Relaxed structures from a DFT study of these cases:
- interstitial C in AuAl2 (Fm-3m)
- a neutral Al vacancy in AuAl2 (Fm-3m)
- C trapped at a vacancy of Al in AuAl2 (Fm-3m)
- a neutral Au vacancy in AuAl2 (Fm-3m)
- C trapped at a vacancy of Au in AuAl2 (Fm-3m)
- C migration by the interstitial mechanism in AuAl2 (Fm-3m)

They can include metastable forms, forms that only their symmetry keeps from distorting, and reference structures, such as a clean host or a free molecule. Many lattices were held, and may come from another functional. Learned potentials proposed many of the starting structures, and made any amorphous part.

A supercell (64 Al, 31 Au and 1 C atoms), relaxed in r2SCAN:
96
Lattice="0 -12.0103 0 -12.0103 0 0 0 0 -12.0103" pbc="T T T"
Au -9.055 -9.064 -11.996
Au -2.941 -9.07 -12.002
Au -12.006 -6.008 -12.007
Au -5.997 -6.014 -12.001
Au -2.948 -2.956 -11.997
Au -9.064 -2.947 -11.996
Au -6.003 -0.005 -12.007
C -11.869 -0.149 -11.655
Al -1.353 -10.66 -10.653
Al -10.579 -10.658 -10.602
Al -1.357 -1.435 -10.599
Al -7.496 -10.52 -10.501
Al -4.497 -10.524 -10.509
Al -10.508 -7.507 -10.508
Al -7.51 -7.527 -10.519
Al -4.482 -7.53 -10.522
Al -1.488 -7.514 -10.509
Al -10.508 -4.523 -10.503
Al -7.512 -4.499 -10.521
Al -4.484 -4.502 -10.519
Al -1.493 -4.516 -10.502
Al -10.555 -1.459 -10.503
Al -7.488 -1.503 -10.503
Al -4.504 -1.503 -10.508
Au -11.997 -9.084 -9.076
Au -2.929 -0.014 -9.074
Au -5.996 -9.022 -9.009
Au -9.005 -6.013 -9.006
Au -2.99 -6.016 -9.009
Au -12.003 -2.991 -9.021
Au -5.998 -3.007 -9.006
Au -9.023 -0.009 -9.023
Al -10.502 -10.52 -7.504
Al -7.498 -10.527 -7.502
Al -4.481 -10.543 -7.524
Al -1.49 -10.521 -7.518
Al -10.524 -7.53 -7.518
Al -7.499 -7.515 -7.505
Al -4.5 -7.512 -7.508
Al -1.468 -7.531 -7.525
Al -10.512 -4.513 -7.495
Al -7.502 -4.51 -7.501
Al -4.497 -4.512 -7.505
Al -1.484 -4.515 -7.501
Al -10.502 -1.51 -7.483
Al -7.499 -1.499 -7.496
Al -4.482 -1.488 -7.517
Al -1.492 -1.51 -7.503
Au -9.003 -9.015 -6.006
Au -2.996 -9.015 -6.02
Au -12.004 -6.013 -5.992
Au -6 -6.011 -6
Au -9.005 -3.007 -5.995
Au -2.996 -3.009 -6.006
Au -12.006 -0.005 -6.005
Au -5.999 -0.007 -5.992
Al -10.508 -10.515 -4.526
Al -7.521 -10.533 -4.483
Al -4.498 -10.515 -4.503
Al -1.499 -10.512 -4.543
Al -10.508 -7.512 -4.495
Al -7.508 -7.509 -4.497
Al -4.496 -7.515 -4.5
Al -1.496 -7.513 -4.502
Al -10.523 -4.49 -4.476
Al -7.503 -4.508 -4.495
Al -4.502 -4.504 -4.497
Al -1.477 -4.49 -4.482
Al -10.509 -1.502 -4.5
Al -7.521 -1.488 -4.476
Al -4.5 -1.504 -4.495
Al -1.496 -1.504 -4.525
Au -12.008 -9.033 -2.981
Au -6.008 -9.01 -2.996
Au -9.006 -6.002 -2.987
Au -3 -6.003 -2.996
Au -6.01 -3.006 -2.987
Au -2.979 -0.004 -2.982
Au -12.001 -2.937 -2.932
Au -9.073 -0.01 -2.933
Al -1.547 -10.464 -1.582
Al -10.525 -10.488 -1.504
Al -7.492 -10.517 -1.492
Al -4.529 -10.516 -1.497
Al -10.506 -7.487 -1.494
Al -7.516 -7.519 -1.475
Al -4.488 -7.523 -1.481
Al -1.496 -7.482 -1.497
Al -10.507 -4.496 -1.488
Al -7.518 -4.493 -1.467
Al -4.492 -4.495 -1.475
Al -1.494 -4.519 -1.492
Al -7.515 -1.504 -1.488
Al -4.524 -1.505 -1.494
Al -1.521 -1.481 -1.499
Al -10.668 -1.343 -1.304
